Relaxed surfaces of Nb3FO7 (Cm)

Miller indices refer to the conventional cell with roughly a = 21.2 Å, b = 3.8 Å, c = 4.0 Å, beta = 90.3°. A slab's termination, or an adsorbate's site, needn't be the most stable one. Unless it was free, the lattice is the bulk crystal's, which may come from another functional.

A (100) slab (1 F, 3 Nb and 7 O atoms), relaxed in r2SCAN with the first 3 atoms held:
11
Lattice="3.8119 0 0 0 3.9342 0 0 0 23.439" pbc="T T F"
O 0 0.002 11.412
O 1.906 2.021 11.872
Nb 1.906 0.229 12.024
F 0 3.925 7.414
O 0 1.916 9.271
Nb 0 3.696 9.252
O 1.906 3.919 9.797
O 1.906 0.047 13.919
Nb 1.906 0.095 15.804
O 1.906 1.877 16.151
O 0 3.819 16.198

A (001) slab (3 F, 9 Nb and 21 O atoms), relaxed in r2SCAN with the first 14 atoms held:
33
Lattice="3.8119 0 0 1.906 10.6594 0 0 0 26.681" pbc="T T F"
O 1.906 6.6 11.324
O 3.812 3.939 11.423
O 1.906 10.477 11.368
Nb 1.906 6.487 13.093
O 1.906 4.399 13.338
O 3.812 6.081 13.329
F 1.906 8.421 13.342
O 3.812 10.421 13.293
O 3.812 1.965 13.403
Nb 1.906 10.653 13.52
Nb 3.812 3.787 13.565
O 1.906 6.599 15.258
O 1.906 10.475 15.302
O 3.812 3.938 15.357
O 1.906 6.689 7.379
Nb 1.906 6.476 9.062
O 3.812 10.522 9.138
O 1.906 4.269 9.192
O 3.812 5.925 9.283
F 1.906 8.492 9.334
O 3.812 1.961 9.373
Nb 1.906 10.645 9.644
Nb 3.812 3.806 9.693
Nb 1.906 6.404 17.008
O 3.812 10.275 17.348
O 3.812 1.929 17.444
O 1.906 4.441 17.383
O 3.812 6.155 17.428
Nb 3.812 3.747 17.748
F 1.906 8.201 17.652
Nb 1.906 10.625 17.687
O 3.812 3.897 19.433
O 1.906 10.481 19.383
